Relaxed structures: amorphous SiO2/HfO2 with an oxide layer of 50% P and 50% Sc

Each slab has the added oxide between SiO2 below and HfO2 above. Learned potentials melted, quenched and relaxed it. DFT then relaxed only its middle, for up to 12 steps.

A slab (Hf24O112P4Sc4Si24), relaxed in r2SCAN:
168
Lattice="10.5 0 0 0 10.5 0 0 0 29" pbc="T T F"
O 1.223 1.496 5.117
O 0.797 4.043 5.11
O 8.543 4.627 5.086
O 10.306 6.548 5.108
O 5.775 4.204 5.347
O 3.434 2.932 5.401
O 0.224 9.252 5.445
Si 10.056 5 5.59
Si 1.808 2.898 5.726
Si 1.114 0.074 5.898
Si 7.151 4.893 5.91
O 6.842 6.506 5.942
O 2.092 7.518 5.938
Si 0.482 7.724 5.99
O 2.669 10.062 5.951
O 4.549 8.046 6.248
Si 4.738 3.371 6.304
Si 3.081 8.616 6.586
Si 5.918 7.465 6.879
O 5.706 2.26 7.074
O 10.038 4.964 7.221
O 0.391 0.531 7.266
O 1.788 3.089 7.363
O 7.397 4.171 7.356
O 6.677 8.809 7.361
O 8.363 1.619 7.451
O 4.088 4.281 7.5
O 0.072 7.45 7.565
Si 7.131 2.637 7.841
Si 9.507 0.617 8.074
Si 2.647 4.184 8.236
O 1.87 5.605 8.225
Si 0.286 5.98 8.246
O 5.611 6.534 8.171
O 2.691 8.867 8.151
O 8.942 9.605 8.178
Si 7.537 9.067 8.706
O 6.339 2.757 9.323
O 7.578 7.554 9.436
O 9.802 1.204 9.51
O 3.492 3.796 9.642
Si 6.252 6.643 9.631
Si 2.981 9.622 9.596
O 4.465 10.344 9.647
O 10.22 5.888 9.737
O 6.943 10.028 9.836
Si 5.123 3.659 9.963
O 2.013 0.325 10.078
O 6.226 5.036 10.256
O 9.424 3.556 10.522
O 5.198 7.216 10.635
O 2.956 8.415 10.68
Si 5.649 10.34 10.781
Si 9.707 2.002 10.899
Si 9.765 5.063 11.084
O 4.979 3.386 11.534
Si 1.851 0.885 11.649
O 6.044 1.14 11.617
O 8.297 5.702 11.552
Si 4.208 8.039 11.618
O 0.587 1.87 11.656
O 8.593 1.275 11.794
O 2.963 2.14 11.905
Si 6.98 4.88 11.933
O 5.146 9.32 11.941
O 7.33 3.4 12.334
O 0.269 5.071 12.287
Si 7.248 1.786 12.5
P 3.936 3.018 12.668
O 1.955 10.208 12.654
O 5.941 5.574 12.913
O 3.84 7.098 12.852
O 3.452 4.485 13.012
Si 4.439 5.757 13.512
O 4.614 2.37 13.799
O 1.099 7.35 13.875
O 7.146 1.395 14.031
Hf 0.604 5.554 14.263
Sc 1.165 9.269 14.357
O 0.287 0.92 14.665
O 10.439 3.447 14.84
O 2.229 2.503 15.031
O 9.513 9.171 14.969
O 4.55 5.849 15.097
O 9.435 6.009 15.171
P 0.754 2.248 15.31
O 2.954 10.053 15.341
P 7.103 1.962 15.529
O 7.278 3.484 15.493
Sc 3.754 1.273 15.589
O 2.175 5.437 15.622
O 8.347 1.375 16.148
O 5.777 1.506 16.093
P 3.425 6.054 16.244
Sc 9.61 7.677 16.406
O 0.847 8.882 16.383
Hf 9.85 10.488 16.443
O 3.357 7.498 16.585
Hf 8.61 4.661 16.667
O 0.49 1.879 16.829
O 10.414 4.576 17.299
Sc 2.631 9.379 17.263
O 3.968 5.215 17.4
O 8.125 6.505 17.37
O 8.575 9.331 17.421
O 3.042 1.213 17.499
O 4.487 9.713 18.145
O 0.505 6.934 18.331
O 0.698 10.164 18.434
O 7.288 1.209 18.543
O 7.798 4.17 18.457
Hf 1.198 1.672 18.886
Hf 4.393 1.163 19.015
O 2.24 3.415 18.973
Hf 0.632 4.905 19.092
O 5.1 2.97 19.163
Hf 7.765 9.798 19.207
O 10.153 2.942 19.335
Hf 4.074 4.613 19.325
Hf 7.701 6.438 19.337
O 6.454 8.101 19.253
O 2.644 8.419 19.427
Hf 8.193 2.509 19.588
Hf 0.59 8.375 19.609
O 9.051 8.242 19.731
Hf 4.584 8.664 19.823
O 5.811 5.646 19.932
O 9.223 0.552 20.026
O 2.657 0.719 19.995
O 9.435 5.565 20.045
O 2.437 5.653 20.008
O 5.76 10.456 20.082
O 0.677 1.838 21.597
O 4.184 1.834 21.592
O 7.689 1.835 21.592
O 0.687 7.09 21.606
O 4.193 7.089 21.598
O 7.688 7.087 21.601
O 0.684 4.564 21.795
O 4.188 4.561 21.783
O 7.687 4.56 21.792
O 0.682 9.809 21.798
O 4.184 9.809 21.791
O 7.687 9.806 21.794
Hf 2.433 0.426 22.081
Hf 5.936 0.423 22.075
Hf 9.433 0.427 22.081
Hf 2.438 5.68 22.082
Hf 5.938 5.678 22.08
Hf 9.435 5.679 22.088
Hf 0.683 3.091 23.182
Hf 4.186 3.091 23.174
Hf 7.684 3.087 23.178
Hf 0.685 8.342 23.191
Hf 4.186 8.34 23.184
Hf 7.685 8.339 23.188
O 2.433 1.799 23.548
O 5.936 1.795 23.544
O 9.431 1.796 23.555
O 2.438 4.239 23.604
O 5.932 4.237 23.605
O 9.433 4.238 23.612
O 2.444 7.048 23.556
O 5.936 7.045 23.557
O 9.434 7.047 23.563
O 2.435 9.491 23.612
O 5.935 9.489 23.608
O 9.433 9.49 23.616

A slab (Hf24O112P4Sc4Si24), relaxed in r2SCAN:
168
Lattice="10.5 0 0 0 10.5 0 0 0 30" pbc="T T F"
O 4.267 8.167 5.414
O 4.216 2.88 5.542
O 5.078 5.465 5.467
O 3.462 0.288 5.656
O 1.594 2.156 5.936
O 9.48 2.924 5.854
O 6.843 3.628 5.906
Si 5.203 6.975 6.093
O 1.657 8.867 6.053
Si 3.172 1.799 6.213
Si 5.261 3.991 6.167
O 6.788 7.422 6.195
Si 3.259 9.254 6.164
O 10.28 0.239 6.289
O 8.656 5.58 6.376
O 9.494 8.159 6.425
Si 0.085 1.847 6.485
Si 8.335 3.964 6.481
Si 0.212 9.227 6.776
Si 8.275 7.118 6.857
O 4.516 6.729 7.533
O 3.715 9.208 7.734
O 3.427 1.845 7.824
O 4.916 3.97 7.779
O 0.013 2.103 8.086
O 8.313 3.641 8.061
O 0.502 9.185 8.395
O 8.092 7.309 8.477
Si 3.869 7.798 8.532
Si 4.4 2.756 8.753
Si 9.313 2.744 8.955
O 2.362 7.375 8.96
O 5.733 1.923 9.148
O 5.301 7.998 9.449
Si 0.935 8.014 9.513
Si 6.874 7.468 9.635
O 0.023 6.625 9.665
O 8.334 1.85 9.86
O 10.08 3.887 9.868
O 3.516 3.211 9.973
Si 6.797 2.121 10.354
O 6.718 6.031 10.366
Si 0.202 5.228 10.51
O 1.811 5.104 10.705
O 7.684 8.454 10.655
O 1.005 8.716 10.948
O 6.556 3.576 11.023
Si 3.079 4.223 11.13
Si 6.018 5.039 11.422
O 4.39 5.142 11.409
O 6.587 1.041 11.523
O 10.005 5.312 12.006
Si 7.989 8.514 12.228
O 2.641 3.265 12.344
O 8.412 10.017 12.649
O 9.29 7.659 12.771
Si 7.412 0.786 12.884
O 6.457 5.408 12.948
Sc 0.905 8.841 12.893
O 6.644 8.016 12.967
Si 10.138 6.323 13.255
O 1.179 6.87 13.389
O 2.236 10.13 13.444
O 8.211 1.992 13.53
O 0.391 3.108 13.824
Si 1.986 3.226 13.805
O 6.22 0.259 13.877
Si 6.361 6.72 13.89
O 4.849 6.853 14.519
O 2.683 1.994 14.614
O 2.625 4.474 14.647
Si 2.7 0.38 14.756
O 9.928 5.843 14.819
O 0.079 8.901 14.935
O 5.336 2.254 15.142
Hf 9.39 2.556 15.062
O 7.397 6.718 15.083
P 5.575 0.766 15.188
O 4.218 10.496 15.209
Sc 1.569 5.996 15.335
O 9.8 0.682 15.624
O 2.846 7.452 15.806
O 1.706 0.011 15.993
P 4.331 7.13 15.983
P 0.234 10 15.974
O 7.926 3.492 16.103
Sc 3.948 3.361 16.204
O 6.447 0.287 16.329
O 0.179 3.185 16.522
Hf 8.628 6.383 16.593
O 5.103 8.255 16.626
O 4.47 5.795 16.756
O 1.956 4.837 17.131
O 3.442 1.894 17.282
O 10.497 9.526 17.386
Si 7.137 3.861 17.477
O 5.509 3.632 17.608
P 0.623 4.175 17.584
O 10.121 5.378 17.613
O 7.26 5.494 17.631
Sc 6.643 9.255 17.619
O 8.366 8.044 17.667
O 7.831 3.229 18.791
O 0.786 3.423 18.895
Hf 4.494 5.393 18.878
O 5.322 10.342 18.911
O 5.768 7.382 19.05
O 7.797 10.293 18.987
Hf 3.973 1.587 19.103
O 3.169 6.969 19.177
Hf 9.519 9.279 19.177
O 2.882 10.298 19.186
O 3.47 3.689 19.291
Hf 4.277 8.719 19.653
O 10.392 0.389 19.91
O 0.607 8.446 20.154
O 5.83 5.099 20.29
O 5.631 1.969 20.365
Hf 6.722 0.233 20.607
Hf 7.17 3.495 20.617
Hf 1.883 3.768 20.599
O 0.615 5.323 20.648
Hf 1.731 6.876 20.687
Hf 6.974 6.974 20.693
Hf 1.569 10.348 20.664
O 2.609 1.735 20.906
O 8.36 8.464 20.858
O 8.145 5.303 21.146
O 5.701 8.889 21.06
O 8.072 1.719 21.199
O 3.116 5.3 21.184
O 2.944 8.707 21.211
O 1.776 3.496 22.78
O 7.024 3.498 22.78
O 1.776 6.997 22.777
O 7.026 6.993 22.777
O 1.776 10.498 22.778
O 7.026 10.495 22.778
O 4.304 3.5 22.978
O 9.554 3.492 22.979
O 4.305 6.998 22.976
O 9.555 6.995 22.976
O 4.304 10.498 22.979
O 9.556 10.494 22.978
Hf 3.193 1.748 23.262
Hf 8.443 1.743 23.264
Hf 3.193 5.249 23.263
Hf 8.444 5.244 23.262
Hf 3.193 8.747 23.263
Hf 8.444 8.746 23.262
Hf 0.53 3.492 24.365
Hf 5.778 3.497 24.366
Hf 0.529 6.993 24.364
Hf 5.781 6.996 24.364
Hf 0.532 10.493 24.366
Hf 5.779 10.496 24.365
O 1.827 1.745 24.736
O 7.074 1.745 24.735
O 1.827 5.247 24.736
O 7.078 5.248 24.737
O 1.827 8.745 24.736
O 7.076 8.748 24.734
O 4.633 1.749 24.791
O 9.886 1.743 24.79
O 4.636 5.25 24.79
O 9.887 5.244 24.788
O 4.635 8.746 24.79
O 9.886 8.744 24.789

A slab (Hf24O112P4Sc4Si24), relaxed in r2SCAN:
168
Lattice="10.5 0 0 0 10.5 0 0 0 29" pbc="T T F"
O 6.141 0.869 5.022
O 4.824 8.987 5.143
O 6.362 3.542 5.248
O 5.346 5.989 5.2
O 8.602 1.873 5.309
O 3.577 0.885 5.642
Si 7.016 2.098 5.649
Si 4.957 0.007 5.75
O 0.947 1.643 5.783
O 10.083 3.88 5.772
O 9.335 6.486 5.833
Si 5.143 7.518 5.81
O 1.465 5.712 5.876
Si 9.977 2.309 6.117
Si 5.979 4.816 6.178
Si 10.425 5.354 6.328
O 6.708 7.78 6.29
O 1.809 9.721 6.434
Si 2.174 0.802 6.463
Si 7.979 6.825 6.708
O 3.753 7.246 6.673
O 7.331 5.355 6.897
Si 2.366 6.455 7.027
O 6.782 2.084 7.261
O 5.356 10.391 7.347
O 5.014 4.557 7.459
O 1.222 7.476 7.572
O 9.706 1.882 7.664
Si 1.21 9.049 7.782
O 10.347 5.186 7.943
O 8.545 7.534 8.028
Si 6.513 0.741 8.118
O 2.41 1.189 8.059
O 10.334 9.829 8.057
O 7.905 10.429 8.137
O 2.702 5.34 8.154
Si 9.359 0.531 8.498
Si 4.13 4.897 8.775
O 3.738 3.372 9.331
O 1.865 9.22 9.313
Si 2.822 2.012 9.402
Si 9.119 7.429 9.511
O 6.107 1.255 9.6
Si 10.06 4.952 9.57
O 0.229 7.309 9.729
O 9.464 3.461 9.756
O 4.635 6.022 9.773
O 1.344 2.283 9.958
O 8.799 5.917 10.023
O 9.587 0.928 10.073
O 3.646 0.956 10.347
O 8.674 8.782 10.275
Si 10.327 2.318 10.498
Si 1.299 8.25 10.515
O 0.805 4.941 10.71
Si 5.17 1.053 10.902
O 2.643 7.503 11.033
Si 4.107 6.777 11.129
O 5.312 7.812 11.424
O 0.287 8.789 11.729
O 5.82 10.301 11.673
Si 9.139 9.189 11.803
O 2.652 3.338 12.005
O 5.068 2.221 12.06
O 0.057 2.825 12.052
Si 1.174 4.065 12.06
O 4.033 5.681 12.269
Si 6.156 8.857 12.296
O 7.723 8.53 12.468
O 9.202 0.056 12.646
Si 3.76 2.63 12.916
O 1.289 4.91 13.445
O 3.079 1.237 13.556
O 5.436 8.935 13.8
Sc 3.539 5.544 14.084
O 4.104 3.482 14.281
O 3.123 7.703 14.27
Sc 9.646 0.169 14.507
O 1.211 10.447 14.628
P 4.605 8.044 14.744
P 2.087 1.165 14.77
O 1.247 2.421 14.872
O 5.191 6.65 14.877
O 8.827 8.781 14.957
O 8.793 1.771 15.426
Sc 0.826 4.344 15.371
O 0.497 7.853 15.721
O 2.432 5.589 15.909
O 3.023 1.1 16.027
O 6.612 2.903 16.044
O 4.266 8.847 16.004
O 9.687 4.965 16.086
Sc 4.642 2.638 16.151
P 9.668 8.458 16.175
Hf 2.423 7.673 16.354
P 7.705 1.943 16.462
O 9.94 9.891 16.744
O 7.085 0.556 16.768
O 9.074 7.575 17.307
O 4.21 3.863 17.568
O 1.138 4.046 17.675
O 3.882 6.853 17.688
O 8.349 2.37 17.842
O 4.696 1.387 17.858
Hf 9.942 5.498 17.913
O 1.182 6.638 17.945
O 2.115 9.026 17.871
Hf 2.838 0.381 18.121
O 1.021 1.351 18.068
Hf 2.791 5.195 18.115
O 6.263 8.373 18.213
Hf 6.188 10.408 18.499
Hf 9.686 0.34 18.57
O 8.062 5.484 18.664
O 4.314 9.711 19.141
O 8.074 9.751 19.12
Hf 7.873 7.552 19.233
Hf 4.627 7.746 19.339
Hf 4.629 2.828 19.485
Hf 1.06 2.865 19.464
Hf 1.086 7.954 19.528
Hf 8.073 3.528 19.627
O 10.017 4.226 19.593
O 0.262 9.694 19.608
O 2.831 3.997 19.739
O 6.172 3.966 19.692
O 2.835 1.446 19.883
O 9.851 6.991 19.868
O 6.24 1.334 19.951
O 9.735 1.758 20.004
O 2.816 6.841 19.983
O 6.233 6.771 20.07
O 1.061 2.724 21.629
O 4.555 2.727 21.628
O 8.063 2.724 21.626
O 1.06 7.973 21.624
O 4.555 7.976 21.624
O 8.063 7.974 21.622
O 1.064 0.197 21.819
O 4.563 0.201 21.818
O 8.064 0.199 21.82
O 1.066 5.446 21.82
O 4.563 5.45 21.819
O 8.065 5.448 21.814
Hf 2.813 1.318 22.112
Hf 6.314 1.316 22.11
Hf 9.815 1.315 22.112
Hf 2.813 6.567 22.111
Hf 6.315 6.565 22.105
Hf 9.816 6.565 22.107
Hf 1.064 3.98 23.213
Hf 4.563 3.983 23.211
Hf 8.065 3.982 23.207
Hf 1.063 9.229 23.209
Hf 4.562 9.232 23.209
Hf 8.064 9.228 23.207
O 2.812 2.691 23.584
O 6.313 2.691 23.578
O 9.814 2.688 23.582
O 2.816 5.133 23.64
O 6.316 5.131 23.634
O 9.813 5.131 23.636
O 2.811 7.94 23.58
O 6.314 7.939 23.573
O 9.813 7.937 23.577
O 2.814 10.382 23.638
O 6.313 10.38 23.637
O 9.814 10.378 23.639

A slab (Hf24O112P4Sc4Si24), relaxed in r2SCAN:
168
Lattice="10.5 0 0 0 10.5 0 0 0 29" pbc="T T F"
O 1.266 4.502 5.015
O 0.423 7.21 5.124
O 9.204 5.132 5.192
O 2.024 1.841 5.341
O 6.231 4.824 5.38
O 7.524 7.031 5.449
O 1.295 9.807 5.408
O 6.347 9.361 5.53
Si 0.225 5.643 5.58
O 9.134 9.117 5.563
O 3.734 3.728 5.724
Si 2.143 3.384 5.844
Si 7.704 5.474 5.787
Si 0.193 8.676 5.848
O 3.873 10.435 5.932
Si 7.675 8.526 6.01
Si 2.305 0.413 6.074
Si 4.957 4.532 6.409
Si 5.14 9.681 6.605
O 4.251 5.845 7.047
O 0.579 5.734 7.174
O 7.866 5.01 7.335
O 4.654 8.32 7.344
O 1.551 3.405 7.386
O 0.396 8.59 7.44
O 5.615 3.677 7.625
O 7.579 8.41 7.636
O 2.048 0.667 7.658
O 5.914 10.472 7.807
O 7.849 2.363 8.075
Si 4.088 7.032 8.134
Si 7.139 3.821 8.155
Si 1.022 4.642 8.298
O 2.556 7.418 8.485
Si 7.001 9.549 8.63
Si 1.189 8.236 8.788
O 8.205 0.016 9.139
Si 2.42 0.305 9.18
O 2.308 4.605 9.365
O 10.261 4.817 9.367
O 4.847 6.462 9.402
Si 8.399 1.589 9.46
O 3.924 10.354 9.542
O 1.468 9.584 9.604
O 6.925 4.403 9.658
O 0.241 7.359 9.745
O 9.964 1.927 9.785
O 6.188 8.996 9.908
O 2.057 1.62 10
Si 9.947 6.111 10.362
O 8.344 6.428 10.405
Si 4.81 9.52 10.598
Si 0.711 1.94 10.818
O 7.566 2.034 10.779
Si 2.7 4.19 10.924
Si 7.158 5.434 10.867
Si 4.419 6.613 10.958
O 4.058 8.177 11.116
O 1.169 3.46 11.352
O 3.152 5.729 11.417
O 3.754 3.246 11.647
O 5.838 6.108 11.608
O 0.495 0.789 11.94
O 10.442 5.894 11.906
O 5.146 10.428 11.89
O 7.638 4.541 12.128
Si 7.694 2.85 12.202
O 1.51 9.03 12.499
O 9.228 2.758 12.697
O 9.383 8.329 12.829
O 2.776 0.622 12.947
P 1.412 10.488 12.974
O 6.344 2.689 13.063
O 7.108 9.376 13.056
Hf 0.21 4.106 13.219
Si 5.561 9.822 13.341
Sc 4.166 2.145 13.409
Hf 0.703 7.385 13.429
O 4.711 8.463 13.649
O 1.488 5.589 13.845
P 8.192 8.475 13.757
O 1.601 2.871 13.925
Sc 6.091 4.722 13.999
O 7.578 7.118 14.095
O 0.661 0.001 14.305
O 5.177 0.371 14.473
O 4.671 6.189 14.577
O 2.574 7.721 14.742
O 4.739 3.519 14.835
P 4.078 7.546 14.755
O 10.075 4.359 15.049
O 8.559 9.236 15.035
O 10.303 7.135 15.18
O 8.276 1.747 15.33
O 7.447 4.726 15.398
O 3.069 1.595 15.477
Si 1.718 2.512 15.507
Hf 9.583 0.409 15.727
Sc 1.075 5.634 15.927
Sc 8.443 6.528 15.95
O 4.584 8.279 16.118
O 0.332 2.029 16.173
Hf 8.699 3.429 16.275
Hf 4.163 0.126 16.39
O 2.274 3.814 16.351
Hf 4.277 3.552 16.811
O 7.026 7.681 16.839
O 5.221 5.144 17.226
O 5.062 1.671 17.273
O 9.364 5.337 17.313
O 2.065 6.185 17.445
P 5.748 8.226 17.4
O 2.623 10.404 17.482
O 9.27 0.304 17.609
O 5.695 9.737 17.609
O 8.011 3.076 18.116
O 5.18 7.463 18.542
O 4.704 3.442 18.994
O 1.66 8.42 19.14
Hf 9.079 1.464 19.207
Hf 5.397 5.386 19.206
Hf 5.372 1.617 19.322
Hf 9.1 4.727 19.32
Hf 1.891 6.549 19.3
O 10.156 3.106 19.4
Hf 1.975 10.259 19.395
O 7.28 5.608 19.786
O 0.275 0.584 19.886
O 3.747 0.696 19.888
O 7.191 1.083 19.881
O 0.094 5.953 19.867
O 3.668 5.954 19.95
O 1.967 4.58 21.551
O 5.47 4.571 21.554
O 8.967 4.575 21.551
O 1.962 9.826 21.55
O 5.468 9.822 21.556
O 8.958 9.825 21.554
O 1.965 7.102 21.736
O 5.464 7.096 21.744
O 8.962 7.1 21.741
O 1.967 1.85 21.752
O 5.467 1.847 21.759
O 8.965 1.85 21.755
Hf 0.214 0.736 22.04
Hf 3.715 0.736 22.046
Hf 7.216 0.733 22.047
Hf 0.213 5.985 22.029
Hf 3.713 5.983 22.034
Hf 7.214 5.981 22.034
Hf 1.967 3.322 23.137
Hf 5.469 3.318 23.141
Hf 8.969 3.321 23.139
Hf 1.963 8.566 23.13
Hf 5.465 8.563 23.134
Hf 8.963 8.564 23.133
O 0.216 4.611 23.502
O 3.714 4.609 23.506
O 7.219 4.608 23.509
O 0.21 9.855 23.505
O 3.71 9.854 23.509
O 7.213 9.852 23.514
O 0.218 2.17 23.568
O 3.716 2.17 23.573
O 7.218 2.168 23.575
O 0.215 7.415 23.556
O 3.711 7.414 23.56
O 7.214 7.412 23.561

A slab (Hf24O112P4Sc4Si24), relaxed in r2SCAN:
168
Lattice="10.5 0 0 0 10.5 0 0 0 30" pbc="T T F"
O 4.432 2.27 5.433
O 1.666 3.479 5.55
O 6.175 0.134 5.718
O 9.395 3.806 5.777
O 7.003 2.709 5.851
O 8.606 9.774 6.102
Si 5.783 1.675 6.16
Si 3.135 2.977 6.166
O 7.207 5.324 6.393
O 6.801 7.912 6.375
O 0.163 8.031 6.425
Si 0.353 3.848 6.501
Si 7.929 3.869 6.503
Si 7.053 9.508 6.544
O 0.58 0.2 6.658
O 3.737 4.37 6.731
Si 10.016 9.482 6.841
O 2.503 6.864 6.877
O 0.433 5.36 7.118
O 2.725 1.775 7.171
Si 6.63 6.561 7.28
Si 0.928 6.899 7.331
Si 3.577 5.791 7.477
O 0.365 2.667 7.648
O 5.041 6.431 7.568
Si 1.262 1.297 7.661
O 5.627 1.62 7.794
O 8.175 3.65 8.09
O 6.676 9.743 8.117
O 9.646 9.429 8.409
O 7.392 6.573 8.724
Si 6.426 0.661 8.852
O 2.892 5.455 8.908
O 0.65 7.372 8.886
O 1.536 0.612 9.09
O 7.923 1.244 9.115
Si 8.185 2.829 9.5
Si 10.235 8.49 9.617
O 5.417 0.286 10.023
Si 7.559 7.121 10.242
Si 2.621 4.742 10.316
O 9.486 2.997 10.419
O 1.338 3.772 10.408
O 9.025 7.779 10.398
O 3.899 3.719 10.507
Si 1.492 0.196 10.628
O 7.044 3.311 10.573
O 0.658 9.314 10.676
O 6.482 8.173 10.841
O 7.364 5.81 11.134
O 3.031 0.07 11.172
Si 0.321 2.912 11.305
Si 4.612 0.241 11.383
O 0.74 1.366 11.42
O 2.33 5.861 11.426
Si 7.039 4.395 11.815
Si 4.426 3.168 11.92
O 4.294 7.354 11.973
O 5.124 1.66 12.078
Si 5.68 8.11 12.27
O 5.515 4.224 12.424
O 5.174 9.707 12.503
Si 2.955 6.742 12.642
O 3.104 2.828 12.764
O 0.159 3.409 12.874
O 7.923 4.411 13.142
O 1.998 7.911 13.194
O 7.562 10.23 13.386
O 6.467 7.431 13.473
O 9.973 9.558 13.685
O 1.711 0.731 13.832
O 3.309 5.666 13.799
O 9.47 6.779 13.789
Sc 6.049 0.9 14.061
Si 2.759 1.897 14.054
Sc 7.582 6.017 14.257
Si 0.477 3.649 14.429
P 8.703 10.022 14.373
Hf 1.401 9.332 14.477
O 0.802 5.302 14.699
O 4.07 1.362 14.818
O 1.989 3.126 14.865
O 6.442 2.635 14.994
P 10.238 6.465 15.028
O 8.868 0.914 15.076
O 8.333 8.994 15.525
O 3.07 9.458 15.46
Hf 2.958 5.092 15.625
O 10.101 3.22 15.703
O 0.545 7.604 15.655
O 5.956 10.304 15.7
O 6.723 5.011 15.805
P 6.034 3.689 15.998
O 4.501 3.942 15.958
O 9.278 5.858 16.053
O 3.62 6.871 16.227
O 0.514 10.072 16.342
Hf 4.158 0.054 16.575
Hf 9.932 1.321 16.79
O 5.946 7.763 16.835
O 1.803 4.365 17.195
Hf 7.136 9.429 17.186
P 4.509 7.513 17.298
O 6.304 3.147 17.443
Sc 10.087 4.56 17.553
Hf 10.251 8.641 17.614
O 3.657 1.691 17.73
O 3.937 8.82 17.835
O 8.858 10.396 17.75
O 9.152 2.759 18.029
O 5.893 0.239 18.184
O 0.984 1.551 18.236
O 0.306 6.649 18.196
O 8.293 7.99 18.287
O 4.591 6.409 18.359
Hf 2.314 3.011 18.68
Hf 5.394 2.067 18.818
O 8.564 4.951 19.138
O 0.665 9.32 19.187
O 4.153 3.79 19.418
O 0.832 4.241 19.54
Hf 8.114 6.694 19.782
Sc 8.474 2.989 19.871
Hf 0.987 6.124 19.986
Hf 0.901 0.594 20.069
Hf 4.543 5.624 20.14
O 6.615 2.33 20.336
O 2.52 1.749 20.388
O 2.866 6.645 20.473
O 6.254 6.687 20.501
O 9.855 1.719 20.563
O 9.846 7.074 20.638
O 1.08 0.429 22.201
O 4.581 0.433 22.201
O 8.087 0.429 22.202
O 1.079 5.679 22.202
O 4.578 5.682 22.2
O 8.087 5.68 22.202
O 1.079 2.957 22.397
O 4.576 2.96 22.394
O 8.077 2.957 22.399
O 1.076 8.207 22.401
O 4.575 8.209 22.397
O 8.073 8.206 22.4
Hf 2.827 1.846 22.684
Hf 6.326 1.847 22.686
Hf 9.828 1.844 22.685
Hf 2.825 7.096 22.686
Hf 6.324 7.096 22.688
Hf 9.825 7.094 22.688
Hf 1.079 4.431 23.786
Hf 4.576 4.431 23.785
Hf 8.08 4.431 23.786
Hf 1.077 9.681 23.787
Hf 4.576 9.682 23.786
Hf 8.077 9.68 23.787
O 2.826 0.476 24.157
O 6.328 0.476 24.156
O 9.829 0.474 24.159
O 2.829 3.285 24.211
O 6.325 3.286 24.21
O 9.828 3.285 24.209
O 2.826 5.727 24.159
O 6.328 5.725 24.157
O 9.829 5.725 24.161
O 2.827 8.536 24.212
O 6.322 8.535 24.214
O 9.824 8.534 24.211
